Relaxed crystal structures

Ag2GeSe2S (Cmc21), relaxed in r2SCAN+rVV10:
{"group": "Cmc2_1", "cell": {"a": 12.096, "b": 7.22, "c": 6.564}, "sites": [["Ag", "8b", 0.1376, 0.1498, 0], ["Ge", "4a", 0, 0.3439, 0.475], ["Se", "8b", 0.1633, 0.1955, 0.3924], ["S", "4a", 0, 0.3657, 0.8344]]}

Ag2HgGeTe2S2 (Pmn21), relaxed in r2SCAN+rVV10:
{"group": "Pmn2_1", "cell": {"a": 8.602, "b": 7.298, "c": 6.882}, "sites": [["Ag", "4b", 0.2513, 0.2857, 0.98], ["Hg", "2a", 0, 0.8534, 0.0032], ["Ge", "2a", 0, 0.1564, 0.5067], ["Te", "4b", 0.2362, 0.3376, 0.3759], ["S", "2a", 0, 0.1735, 0.8326], ["S", "2a", 0, 0.8728, 0.3845]]}
